Relaxed structures: Si0.59375Ge0.40625/Si0.40625Ge0.59375 on Si0.635Ge0.365(001)

Each layer is strained to the substrate's lattice, and an alloy is one quasirandom cell.

Bulk Si0.59375Ge0.40625, strained in its (001) plane (13 Ge and 19 Si atoms), relaxed in r2SCAN+rVV10:
32
Lattice="7.7937 0 0 0 7.7937 0 0 0 11.0316" pbc="T T T"
Ge 0.015 0.026 0.715
Ge 0.011 3.871 0.721
Si 3.885 3.925 0.727
Ge 3.882 7.763 0.722
Si 1.945 0.003 2.124
Si 1.973 3.895 2.099
Si 5.821 3.918 2.068
Si 5.849 7.774 2.093
Si 1.928 5.839 3.432
Si 5.866 5.835 3.437
Si 1.959 1.956 3.453
Ge 5.834 1.96 3.459
Si 0.032 1.98 4.81
Si 3.864 1.953 4.838
Si 0.009 5.812 4.788
Ge 3.889 5.842 4.816
Si 3.883 0.025 6.176
Si 0.038 3.903 6.173
Si 3.861 3.873 6.195
Ge 0.014 7.786 6.151
Ge 5.849 3.892 7.521
Ge 1.974 0 7.604
Ge 5.819 0.004 7.551
Si 1.946 3.896 7.575
Si 1.928 1.98 8.959
Ge 5.868 1.957 8.98
Si 1.98 5.812 8.953
Ge 5.811 5.835 8.972
Si 0.03 1.954 10.338
Ge 0.033 5.841 10.33
Ge 3.866 1.982 10.366
Si 3.863 5.812 10.359

Bulk Si0.40625Ge0.59375, strained in its (001) plane (19 Ge and 13 Si atoms), relaxed in r2SCAN+rVV10:
32
Lattice="7.7937 0 0 0 7.7937 0 0 0 11.1729" pbc="T T T"
Si 3.9 3.894 0.64
Si 0.025 0 0.712
Si 3.873 0.003 0.666
Ge 7.789 3.898 0.687
Si 1.96 7.786 2.04
Ge 5.835 0.025 2.062
Ge 1.986 3.906 2.062
Ge 5.806 3.87 2.085
Ge 1.955 1.914 3.451
Si 5.837 1.942 3.479
Ge 5.813 5.849 3.504
Ge 1.983 5.882 3.475
Ge 3.919 1.935 4.877
Ge 7.77 1.939 4.872
Ge 0.013 5.853 4.897
Si 3.885 5.858 4.9
Ge 7.79 0.004 6.348
Ge 0.028 3.891 6.318
Ge 3.87 3.918 6.282
Ge 3.899 7.771 6.313
Si 1.964 0.024 7.708
Si 1.962 3.871 7.713
Ge 5.834 3.926 7.719
Si 5.828 7.767 7.714
Si 1.984 1.944 9.069
Ge 5.811 1.916 9.096
Ge 1.979 5.848 9.072
Si 5.815 5.879 9.101
Ge 0.035 1.915 10.462
Si 3.866 1.941 10.485
Si 3.916 5.854 10.489
Ge 7.771 5.88 10.468

A superlattice of the two layers (47 Ge and 49 Si atoms), relaxed in r2SCAN:
96
Lattice="7.7937 0 0 0 7.7937 0 0 0 33.3068" pbc="T T T"
Ge 7.789 0.007 0.733
Ge 0.003 3.891 0.719
Si 3.894 3.921 0.703
Ge 3.902 7.766 0.743
Si 1.944 0.005 2.117
Si 1.978 3.893 2.08
Si 5.816 3.922 2.069
Si 5.849 7.771 2.126
Si 1.957 1.959 3.446
Si 1.932 5.836 3.422
Ge 5.835 1.967 3.467
Si 5.862 5.828 3.452
Si 0.035 1.984 4.81
Si 3.86 1.955 4.837
Si 0.014 5.808 4.786
Ge 3.883 5.84 4.822
Ge 0.016 7.786 6.15
Si 3.88 0.027 6.176
Si 0.041 3.903 6.174
Si 3.858 3.871 6.199
Ge 5.85 3.892 7.522
Ge 1.974 0.001 7.608
Ge 5.818 0.004 7.552
Si 1.945 3.896 7.577
Si 1.928 1.983 8.962
Ge 5.869 1.959 8.984
Si 1.98 5.809 8.955
Ge 5.81 5.833 8.975
Si 0.032 1.956 10.344
Ge 0.035 5.839 10.335
Ge 3.865 1.988 10.371
Si 3.861 5.806 10.364
Ge 0.021 0.027 11.748
Ge 3.877 7.763 11.745
Ge 0.012 3.872 11.763
Si 3.884 3.926 11.779
Si 5.827 3.918 13.118
Si 5.844 7.774 13.103
Si 1.951 0.002 13.16
Si 1.967 3.897 13.154
Si 1.961 1.947 14.498
Ge 5.833 1.94 14.486
Si 1.927 5.848 14.483
Si 5.868 5.855 14.46
Si 0.024 1.923 15.842
Si 7.788 5.872 15.827
Si 3.873 1.942 15.876
Ge 3.904 5.852 15.851
Si 3.878 0.022 17.233
Si 3.9 3.875 17.212
Ge 7.79 3.901 17.192
Si 0.02 7.79 17.203
Ge 5.85 0.023 18.6
Ge 1.972 3.901 18.603
Ge 5.821 3.872 18.625
Si 1.944 7.79 18.568
Ge 1.943 1.91 19.992
Si 5.85 1.942 20.018
Ge 5.819 5.85 20.044
Ge 1.976 5.884 20.008
Ge 3.92 1.934 21.406
Ge 7.77 1.938 21.425
Ge 0.014 5.854 21.443
Si 3.884 5.859 21.432
Ge 3.869 3.918 22.819
Ge 7.79 0.003 22.897
Ge 0.028 3.892 22.866
Ge 3.899 7.771 22.85
Si 1.966 0.024 24.252
Si 1.963 3.871 24.257
Ge 5.832 3.927 24.264
Si 5.826 7.765 24.258
Si 1.984 1.943 25.613
Ge 5.811 1.913 25.642
Ge 1.979 5.849 25.618
Si 5.814 5.88 25.648
Ge 0.036 1.912 27.011
Si 3.864 1.94 27.028
Si 3.916 5.855 27.033
Ge 7.772 5.883 27.018
Si 0.027 0.001 28.444
Si 3.87 0.003 28.383
Si 3.9 3.894 28.352
Ge 7.788 3.897 28.409
Ge 5.826 0.028 29.784
Ge 1.992 3.907 29.778
Ge 5.799 3.868 29.802
Si 1.969 7.785 29.772
Ge 1.968 1.921 31.176
Si 5.825 1.944 31.203
Ge 5.803 5.848 31.219
Ge 1.993 5.874 31.204
Ge 7.77 1.945 32.574
Ge 3.92 1.959 32.63
Ge 0.006 5.85 32.6
Si 3.893 5.834 32.644
